Relaxed structures: P4/mbm Ta3B2(100) on Pnma SrCO3(001)

3 cells of Ta3B2(100) on 2 of SrCO3(001), with [010] along [100]; the film is strained by +3.8% and −4.1% in the plane and −0.1% along its normal. The learned potential PET-MAD placed the film on the substrate, for up to three pairs of terminations. DFT then relaxed up to 6 Å on each side of the interface, with the rest of the substrate held and the rest of the film rigid, and the same atoms of each slab alone.

The interface (24 B, 20 C, 60 O, 20 Sr and 36 Ta atoms), relaxed in r2SCAN+rVV10:
160
Lattice="0 5.9142 0 -10.2148 0 0 0 0 46.08" pbc="T T F"
O -6.387 0.753 6.774
O -1.279 0.753 6.774
Sr -8.938 1.605 7.014
Sr -3.83 1.605 7.014
O -7.508 3.472 7.623
O -5.261 3.467 7.626
O -2.401 3.472 7.623
O -0.154 3.467 7.626
C -6.385 0.563 8.032
C -1.278 0.563 8.032
C -6.385 3.491 8.244
C -1.278 3.491 8.244
O -7.493 0.512 8.7
O -5.275 0.505 8.697
O -2.386 0.512 8.7
O -0.167 0.505 8.697
O -6.386 3.569 9.539
O -1.278 3.569 9.539
Sr -8.938 4.474 9.582
Sr -3.831 4.474 9.582
Sr -6.383 1.447 10.97
Sr -1.276 1.447 10.97
O -8.938 2.358 11.009
O -3.831 2.358 11.009
O -10.056 5.388 11.789
O -7.82 5.388 11.789
O -4.949 5.388 11.789
O -2.712 5.388 11.789
C -8.938 2.432 12.291
C -3.831 2.432 12.291
C -8.938 5.389 12.439
C -3.831 5.389 12.439
O -10.056 2.431 12.941
O -7.82 2.431 12.941
O -4.949 2.431 12.941
O -2.712 2.431 12.941
O -8.938 5.327 13.729
O -3.831 5.327 13.729
Sr -6.384 4.395 13.764
Sr -1.277 4.395 13.764
O -6.384 0.587 15.205
O -1.277 0.587 15.205
Sr -8.938 1.519 15.17
Sr -3.831 1.519 15.17
O -7.503 3.483 15.993
O -5.266 3.483 15.993
O -2.395 3.483 15.993
O -0.158 3.483 15.993
C -6.384 0.525 16.494
C -1.277 0.525 16.494
C -6.384 3.482 16.643
C -1.277 3.482 16.643
O -7.503 0.526 17.145
O -5.266 0.526 17.145
O -2.395 0.526 17.145
O -0.158 0.526 17.145
O -6.384 3.544 17.932
O -1.277 3.544 17.932
Sr -8.938 4.476 17.967
Sr -3.831 4.476 17.967
Sr -6.384 1.438 19.374
Sr -1.277 1.438 19.374
O -8.938 2.37 19.409
O -3.831 2.37 19.409
O -10.056 5.388 20.196
O -7.82 5.388 20.196
O -4.949 5.388 20.196
O -2.712 5.388 20.196
C -8.938 2.432 20.698
C -3.831 2.432 20.698
C -8.938 5.389 20.846
C -3.831 5.389 20.846
O -10.056 2.431 21.348
O -7.82 2.431 21.348
O -4.949 2.431 21.348
O -2.712 2.431 21.348
O -3.848 5.347 22.129
O -8.93 5.351 22.131
Sr -6.372 4.432 22.175
Sr -1.282 4.384 22.193
Sr -8.803 1.531 23.574
Sr -3.881 1.524 23.615
O -1.674 0.363 23.822
O -6.378 0.524 24.14
O -2.362 3.343 24.327
O -0.135 3.302 24.288
O -7.441 3.486 24.302
O -5.22 3.522 24.312
C -1.185 0.446 25.009
C -1.232 3.418 24.966
C -6.335 3.592 24.973
O -10.154 0.332 25.202
C -6.419 0.701 25.421
O -2.009 0.652 25.996
O -7.568 0.833 25.999
O -5.287 0.781 26.059
O -1.212 3.686 26.203
O -6.341 3.827 26.216
Sr -8.908 4.372 26.2
Sr -3.735 4.448 26.186
Ta -1.594 1.003 28.129
Ta -8.279 1.103 28.197
Ta -4.958 1.08 28.23
B -10.026 5.548 28.694
B -3.266 5.504 28.749
B -6.645 5.579 28.775
Ta -10.13 3.14 29.036
Ta -6.609 3.208 28.99
Ta -3.205 3.116 29.125
B -10.054 0.915 29.898
B -6.643 0.949 29.949
B -3.238 0.892 29.932
Ta -8.357 5.026 30.296
Ta -4.945 5.028 30.332
Ta -1.533 5.034 30.324
Ta -8.35 2.125 31.147
Ta -4.948 2.121 31.175
Ta -1.534 2.11 31.173
B -10.051 3.777 31.59
B -6.652 3.776 31.584
B -3.236 3.776 31.614
Ta -10.041 0.192 32.277
Ta -6.656 0.194 32.285
Ta -3.244 0.19 32.288
B -10.047 2.509 32.917
B -6.651 2.513 32.915
B -3.242 2.506 32.929
Ta -8.349 4.202 33.369
Ta -4.944 4.202 33.369
Ta -1.539 4.202 33.369
Ta -8.349 1.245 34.263
Ta -4.944 1.245 34.263
Ta -1.539 1.245 34.263
B -10.052 5.465 34.702
B -6.647 5.465 34.702
B -3.242 5.465 34.702
Ta -10.052 3.156 35.336
Ta -6.647 3.156 35.336
Ta -3.242 3.156 35.336
B -10.052 0.84 36.019
B -6.647 0.84 36.019
B -3.242 0.84 36.019
Ta -8.349 5.068 36.468
Ta -4.944 5.068 36.468
Ta -1.539 5.068 36.468
Ta -8.349 2.099 37.292
Ta -4.944 2.099 37.292
Ta -1.539 2.099 37.292
B -10.055 3.861 37.702
B -6.65 3.861 37.702
B -3.245 3.861 37.702
Ta -10.053 0.212 38.591
Ta -6.648 0.212 38.591
Ta -3.243 0.212 38.591
B -10.054 2.559 38.896
B -6.649 2.559 38.896
B -3.244 2.559 38.896
Ta -8.352 4.016 39.359
Ta -4.947 4.016 39.359
Ta -1.542 4.016 39.359

The strained slab of P4/mbm Ta3B2(100) alone (24 B and 36 Ta atoms), relaxed in r2SCAN+rVV10:
60
Lattice="0 5.9142 0 -10.2148 0 0 0 0 25.6" pbc="T T F"
Ta -8.388 1.04 7.253
Ta -4.983 1.04 7.253
Ta -1.578 1.04 7.253
B -10.091 5.527 7.714
B -6.686 5.527 7.714
B -3.281 5.527 7.714
Ta -10.091 3.155 8.009
Ta -6.686 3.155 8.009
Ta -3.281 3.155 8.009
B -10.09 0.896 8.919
B -6.685 0.896 8.919
B -3.281 0.896 8.919
Ta -8.388 4.985 9.31
Ta -4.983 4.985 9.31
Ta -1.578 4.985 9.31
Ta -8.388 2.083 10.147
Ta -4.983 2.083 10.147
Ta -1.578 2.083 10.147
B -10.091 3.739 10.575
B -6.685 3.739 10.575
B -3.281 3.739 10.575
Ta -10.09 0.156 11.265
Ta -6.685 0.156 11.265
Ta -3.28 0.156 11.265
B -10.09 2.469 11.902
B -6.685 2.469 11.902
B -3.28 2.469 11.902
Ta -8.388 4.164 12.353
Ta -4.983 4.164 12.353
Ta -1.578 4.164 12.353
Ta -8.388 1.207 13.248
Ta -4.983 1.207 13.248
Ta -1.578 1.207 13.248
B -10.091 5.427 13.686
B -6.686 5.427 13.686
B -3.281 5.427 13.686
Ta -10.091 3.119 14.321
Ta -6.686 3.119 14.321
Ta -3.281 3.119 14.321
B -10.091 0.803 15.004
B -6.686 0.803 15.004
B -3.281 0.803 15.004
Ta -8.388 5.03 15.452
Ta -4.983 5.03 15.452
Ta -1.578 5.03 15.452
Ta -8.388 2.062 16.276
Ta -4.983 2.062 16.276
Ta -1.578 2.062 16.276
B -10.093 3.823 16.687
B -6.688 3.823 16.687
B -3.283 3.823 16.687
Ta -10.092 0.174 17.575
Ta -6.687 0.174 17.575
Ta -3.282 0.174 17.575
B -10.092 2.521 17.881
B -6.687 2.521 17.881
B -3.282 2.521 17.881
Ta -8.391 3.978 18.344
Ta -4.986 3.978 18.344
Ta -1.581 3.978 18.344

The interface (24 B, 20 C, 60 O, 20 Sr and 36 Ta atoms), relaxed in r2SCAN+rVV10:
160
Lattice="0 5.9142 0 -10.2148 0 0 0 0 46.08" pbc="T T F"
O -6.387 0.753 6.727
O -1.279 0.753 6.727
Sr -8.938 1.605 6.968
Sr -3.83 1.605 6.968
O -7.508 3.472 7.576
O -5.261 3.467 7.579
O -2.401 3.472 7.576
O -0.154 3.467 7.579
C -6.385 0.563 7.985
C -1.278 0.563 7.985
C -6.385 3.491 8.197
C -1.278 3.491 8.197
O -7.493 0.512 8.654
O -5.275 0.505 8.65
O -2.386 0.512 8.654
O -0.167 0.505 8.65
O -6.386 3.569 9.492
O -1.278 3.569 9.492
Sr -8.938 4.474 9.535
Sr -3.831 4.474 9.535
Sr -6.383 1.447 10.924
Sr -1.276 1.447 10.924
O -8.938 2.358 10.962
O -3.831 2.358 10.962
O -10.056 5.388 11.743
O -7.82 5.388 11.743
O -4.949 5.388 11.743
O -2.712 5.388 11.743
C -8.938 2.432 12.244
C -3.831 2.432 12.244
C -8.938 5.389 12.393
C -3.831 5.389 12.393
O -10.056 2.431 12.894
O -7.82 2.431 12.894
O -4.949 2.431 12.894
O -2.712 2.431 12.894
Sr -6.384 4.395 13.717
Sr -1.277 4.395 13.717
O -8.938 5.327 13.682
O -3.831 5.327 13.682
Sr -8.938 1.519 15.124
Sr -3.831 1.519 15.124
O -6.384 0.587 15.159
O -1.277 0.587 15.159
O -7.503 3.483 15.946
O -5.266 3.483 15.946
O -2.395 3.483 15.946
O -0.158 3.483 15.946
C -6.384 0.525 16.448
C -1.277 0.525 16.448
C -6.384 3.482 16.596
C -1.277 3.482 16.596
O -7.503 0.526 17.098
O -5.266 0.526 17.098
O -2.395 0.526 17.098
O -0.158 0.526 17.098
O -6.384 3.544 17.885
O -1.277 3.544 17.885
Sr -8.938 4.476 17.92
Sr -3.831 4.476 17.92
Sr -6.384 1.438 19.327
Sr -1.277 1.438 19.327
O -8.938 2.37 19.362
O -3.831 2.37 19.362
O -10.056 5.388 20.149
O -7.82 5.388 20.149
O -4.949 5.388 20.149
O -2.712 5.388 20.149
C -8.938 2.432 20.651
C -3.831 2.432 20.651
C -8.938 5.389 20.799
C -3.831 5.389 20.799
O -10.056 2.431 21.301
O -7.82 2.431 21.301
O -4.949 2.431 21.301
O -2.712 2.431 21.301
Sr -6.383 4.409 22.129
Sr -1.277 4.419 22.102
O -8.932 5.354 22.083
O -3.837 5.354 22.083
Sr -8.921 1.496 23.568
Sr -3.839 1.496 23.572
O -1.296 0.525 23.735
O -6.381 0.476 23.962
O -7.495 3.446 24.243
O -2.39 3.447 24.188
O -0.158 3.446 24.18
O -5.26 3.45 24.244
C -1.271 3.319 24.832
C -6.378 3.594 24.893
C -1.264 0.499 25.018
C -6.381 0.658 25.231
O -2.356 0.53 25.708
O -0.142 0.512 25.651
O -7.513 0.776 25.858
O -5.247 0.775 25.857
O -1.267 3.154 26.087
O -6.378 3.937 26.105
Sr -9 4.343 26.216
Sr -3.753 4.349 26.225
Ta -1.312 1.276 27.858
Ta -7.902 1.208 27.98
Ta -4.881 1.206 27.982
B -1.291 5.026 28.824
B -8.125 5.005 28.886
B -4.67 5.004 28.888
Ta -6.397 3.291 29.086
Ta -9.798 3.17 29.167
Ta -2.997 3.171 29.172
Ta -9.81 0.293 30.002
Ta -2.986 0.291 30.004
Ta -6.397 0.292 30.056
B -8.09 1.977 30.38
B -4.704 1.976 30.382
B -1.29 1.969 30.375
Ta -8.112 4.258 31.112
Ta -4.684 4.258 31.114
Ta -1.288 4.258 31.091
B -8.11 0.684 31.782
B -4.685 0.685 31.784
B -1.289 0.678 31.75
Ta -9.804 2.376 32.214
Ta -6.398 2.382 32.208
Ta -2.99 2.376 32.214
Ta -9.805 5.339 33.098
Ta -6.397 5.337 33.102
Ta -2.989 5.339 33.099
B -8.1 3.641 33.525
B -4.694 3.641 33.525
B -1.29 3.641 33.525
Ta -8.099 1.327 34.191
Ta -4.694 1.327 34.191
Ta -1.29 1.327 34.191
B -8.1 4.931 34.836
B -4.695 4.931 34.836
B -1.29 4.931 34.836
Ta -9.802 3.22 35.285
Ta -6.397 3.22 35.285
Ta -2.993 3.22 35.285
Ta -9.802 0.293 36.164
Ta -6.397 0.293 36.164
Ta -2.993 0.293 36.164
B -8.101 1.978 36.637
B -4.696 1.978 36.637
B -1.291 1.978 36.637
Ta -8.1 4.298 37.218
Ta -4.695 4.298 37.218
Ta -1.29 4.298 37.218
B -8.102 0.665 37.914
B -4.697 0.665 37.914
B -1.292 0.665 37.914
Ta -9.804 2.361 38.411
Ta -6.399 2.361 38.411
Ta -2.994 2.361 38.411
Ta -9.805 5.295 39.212
Ta -6.4 5.295 39.212
Ta -2.995 5.295 39.212
B -8.102 3.753 39.4
B -4.697 3.753 39.4
B -1.292 3.753 39.4

The strained slab of P4/mbm Ta3B2(100) alone (24 B and 36 Ta atoms), relaxed in r2SCAN+rVV10:
60
Lattice="0 5.9142 0 -10.2148 0 0 0 0 25.6" pbc="T T F"
Ta -8.095 1.145 7.114
Ta -4.691 1.145 7.114
Ta -1.286 1.145 7.114
B -8.095 4.955 7.94
B -4.691 4.955 7.94
B -1.286 4.955 7.94
Ta -9.798 3.211 8.144
Ta -6.393 3.212 8.144
Ta -2.988 3.211 8.144
Ta -9.798 0.251 9.097
Ta -6.393 0.251 9.097
Ta -2.988 0.251 9.097
B -8.095 1.944 9.428
B -4.691 1.944 9.428
B -1.286 1.944 9.428
Ta -8.095 4.214 10.17
Ta -4.69 4.214 10.17
Ta -1.286 4.214 10.17
B -8.095 0.647 10.851
B -4.69 0.647 10.851
B -1.286 0.647 10.851
Ta -9.798 2.341 11.262
Ta -6.393 2.341 11.262
Ta -2.988 2.341 11.262
Ta -9.798 5.298 12.162
Ta -6.393 5.298 12.162
Ta -2.988 5.298 12.162
B -8.095 3.601 12.586
B -4.69 3.601 12.586
B -1.286 3.601 12.586
Ta -8.095 1.287 13.252
Ta -4.69 1.287 13.252
Ta -1.285 1.287 13.252
B -8.096 4.891 13.898
B -4.691 4.891 13.898
B -1.286 4.891 13.898
Ta -9.798 3.18 14.346
Ta -6.393 3.18 14.346
Ta -2.988 3.18 14.346
Ta -9.798 0.253 15.225
Ta -6.393 0.253 15.225
Ta -2.988 0.253 15.225
B -8.097 1.938 15.699
B -4.692 1.938 15.699
B -1.287 1.938 15.699
Ta -8.096 4.258 16.28
Ta -4.691 4.258 16.28
Ta -1.286 4.258 16.28
B -8.098 0.625 16.976
B -4.693 0.625 16.976
B -1.288 0.625 16.976
Ta -9.8 2.321 17.473
Ta -6.394 2.321 17.473
Ta -2.99 2.321 17.473
Ta -9.801 5.255 18.274
Ta -6.396 5.255 18.274
Ta -2.991 5.255 18.274
B -8.098 3.714 18.462
B -4.693 3.714 18.462
B -1.288 3.714 18.462

The interface (24 B, 20 C, 60 O, 20 Sr and 36 Ta atoms), relaxed in r2SCAN+rVV10:
160
Lattice="0 5.9142 0 -10.2148 0 0 0 0 48" pbc="T T F"
O -6.387 0.753 7.454
O -1.279 0.753 7.454
Sr -8.938 1.605 7.694
Sr -3.83 1.605 7.694
O -7.508 3.472 8.303
O -5.261 3.467 8.306
O -2.401 3.472 8.303
O -0.154 3.467 8.306
C -6.385 0.563 8.711
C -1.278 0.563 8.711
C -6.385 3.491 8.923
C -1.278 3.491 8.923
O -7.493 0.512 9.38
O -5.275 0.505 9.377
O -2.386 0.512 9.38
O -0.167 0.505 9.377
O -6.386 3.569 10.219
O -1.278 3.569 10.219
Sr -8.938 4.474 10.261
Sr -3.831 4.474 10.261
Sr -6.383 1.447 11.65
Sr -1.276 1.447 11.65
O -8.938 2.358 11.688
O -3.831 2.358 11.688
O -10.056 5.388 12.469
O -7.82 5.388 12.469
O -4.949 5.388 12.469
O -2.712 5.388 12.469
C -8.938 2.432 12.971
C -3.831 2.432 12.971
C -8.938 5.389 13.119
C -3.831 5.389 13.119
O -10.056 2.431 13.621
O -7.82 2.431 13.621
O -4.949 2.431 13.621
O -2.712 2.431 13.621
Sr -6.384 4.395 14.443
Sr -1.277 4.395 14.443
O -8.938 5.327 14.408
O -3.831 5.327 14.408
O -6.384 0.587 15.885
O -1.277 0.587 15.885
Sr -8.938 1.519 15.85
Sr -3.831 1.519 15.85
O -7.503 3.483 16.672
O -5.266 3.483 16.672
O -2.395 3.483 16.672
O -0.158 3.483 16.672
C -6.384 0.525 17.174
C -1.277 0.525 17.174
C -6.384 3.482 17.323
C -1.277 3.482 17.323
O -7.503 0.526 17.824
O -5.266 0.526 17.824
O -2.395 0.526 17.824
O -0.158 0.526 17.824
O -6.384 3.544 18.611
O -1.277 3.544 18.611
Sr -8.938 4.476 18.647
Sr -3.831 4.476 18.647
Sr -6.384 1.438 20.053
Sr -1.277 1.438 20.053
O -8.938 2.37 20.088
O -3.831 2.37 20.088
O -10.056 5.388 20.876
O -7.82 5.388 20.876
O -4.949 5.388 20.876
O -2.712 5.388 20.876
C -8.938 2.432 21.378
C -3.831 2.432 21.378
C -8.938 5.389 21.526
C -3.831 5.389 21.526
O -10.056 2.431 22.027
O -7.82 2.431 22.027
O -4.949 2.431 22.027
O -2.712 2.431 22.027
Sr -6.398 4.387 22.777
O -8.925 5.367 22.808
O -3.841 5.383 22.812
Sr -1.259 4.393 22.948
Sr -8.812 1.513 24.322
Sr -4.073 1.545 24.338
O -2.498 3.313 24.926
O -7.62 3.619 24.877
O -5.383 3.572 24.926
O -0.279 3.09 25.003
O -0.478 0.053 25.095
O -6.442 0.699 25.208
C -1.391 3.368 25.607
C -6.516 3.753 25.554
O -2.554 0.388 25.841
C -1.302 0.339 26.056
C -6.429 0.754 26.504
O -1.394 3.786 26.79
O -6.533 4.105 26.751
Sr -3.886 4.404 26.927
Sr -9.164 4.502 26.896
O -7.566 0.808 27.131
O -5.291 0.777 27.118
O -0.8 0.531 27.233
B -2.948 2.752 29.15
Ta -1.193 1.24 29.242
B -9.672 2.804 29.162
B -6.296 2.867 29.212
Ta -7.95 1.292 29.298
Ta -4.681 1.272 29.282
Ta -7.984 4.186 30.209
Ta -4.626 4.171 30.213
Ta -1.202 4.171 30.157
B -9.709 0.006 30.604
B -6.31 0 30.633
B -2.9 0.006 30.601
Ta -9.719 2.276 31.351
Ta -6.309 2.271 31.388
Ta -2.896 2.273 31.351
B -9.716 4.594 31.893
B -6.308 4.604 31.933
B -2.896 4.591 31.893
Ta -1.2 0.348 32.364
Ta -8.015 0.358 32.389
Ta -4.6 0.355 32.38
Ta -8.013 3.354 33.297
Ta -4.602 3.352 33.296
Ta -1.2 3.353 33.292
B -9.716 1.637 33.734
B -6.308 1.636 33.748
B -2.899 1.637 33.734
Ta -9.712 5.233 34.393
Ta -6.307 5.233 34.393
Ta -2.902 5.233 34.393
B -9.712 2.92 35.058
B -6.307 2.92 35.058
B -2.902 2.92 35.058
Ta -8.01 1.223 35.473
Ta -4.605 1.223 35.473
Ta -1.2 1.223 35.473
Ta -8.011 4.181 36.375
Ta -4.606 4.181 36.375
Ta -1.201 4.181 36.375
B -9.714 5.871 36.792
B -6.309 5.871 36.792
B -2.904 5.871 36.792
Ta -9.713 2.292 37.464
Ta -6.308 2.292 37.464
Ta -2.903 2.292 37.464
B -9.714 4.574 38.173
B -6.309 4.574 38.173
B -2.905 4.574 38.173
Ta -8.011 0.34 38.55
Ta -4.606 0.34 38.55
Ta -1.202 0.34 38.55
Ta -8.012 3.314 39.443
Ta -4.607 3.314 39.443
Ta -1.202 3.314 39.443
B -9.715 1.556 39.671
B -6.31 1.556 39.671
B -2.905 1.556 39.671
Ta -9.714 5.351 40.502
Ta -6.309 5.351 40.502
Ta -2.904 5.351 40.502

The strained slab of P4/mbm Ta3B2(100) alone (24 B and 36 Ta atoms), relaxed in r2SCAN+rVV10:
60
Lattice="0 5.9142 0 -10.2148 0 0 0 0 25.6" pbc="T T F"
B -9.703 2.829 7.098
B -6.298 2.829 7.098
B -2.893 2.829 7.098
Ta -8 1.3 7.336
Ta -4.596 1.3 7.336
Ta -1.19 1.3 7.336
Ta -8 4.227 8.114
Ta -4.595 4.227 8.114
Ta -1.19 4.227 8.114
B -9.703 0.01 8.604
B -6.298 0.01 8.604
B -2.893 0.01 8.604
Ta -9.703 2.302 9.304
Ta -6.298 2.302 9.304
Ta -2.893 2.302 9.304
B -9.703 4.614 9.864
B -6.298 4.614 9.864
B -2.893 4.614 9.864
Ta -8 0.368 10.355
Ta -4.595 0.368 10.355
Ta -1.19 0.368 10.355
Ta -8 3.37 11.251
Ta -4.595 3.37 11.251
Ta -1.19 3.37 11.251
B -9.703 1.654 11.69
B -6.298 1.654 11.69
B -2.893 1.654 11.69
Ta -9.703 5.249 12.351
Ta -6.298 5.249 12.351
Ta -2.893 5.249 12.351
B -9.703 2.937 13.016
B -6.298 2.937 13.016
B -2.893 2.937 13.016
Ta -8.001 1.24 13.432
Ta -4.596 1.24 13.432
Ta -1.191 1.24 13.432
Ta -8.001 4.197 14.333
Ta -4.596 4.197 14.333
Ta -1.191 4.197 14.333
B -9.704 5.888 14.751
B -6.3 5.888 14.751
B -2.895 5.888 14.751
Ta -9.704 2.309 15.422
Ta -6.298 2.309 15.422
Ta -2.894 2.309 15.422
B -9.705 4.59 16.131
B -6.3 4.59 16.131
B -2.895 4.59 16.131
Ta -8.002 0.357 16.508
Ta -4.597 0.357 16.508
Ta -1.192 0.357 16.508
Ta -8.003 3.33 17.401
Ta -4.598 3.33 17.401
Ta -1.193 3.33 17.401
B -9.705 1.572 17.629
B -6.3 1.572 17.629
B -2.895 1.572 17.629
Ta -9.704 5.368 18.461
Ta -6.299 5.368 18.461
Ta -2.894 5.368 18.461
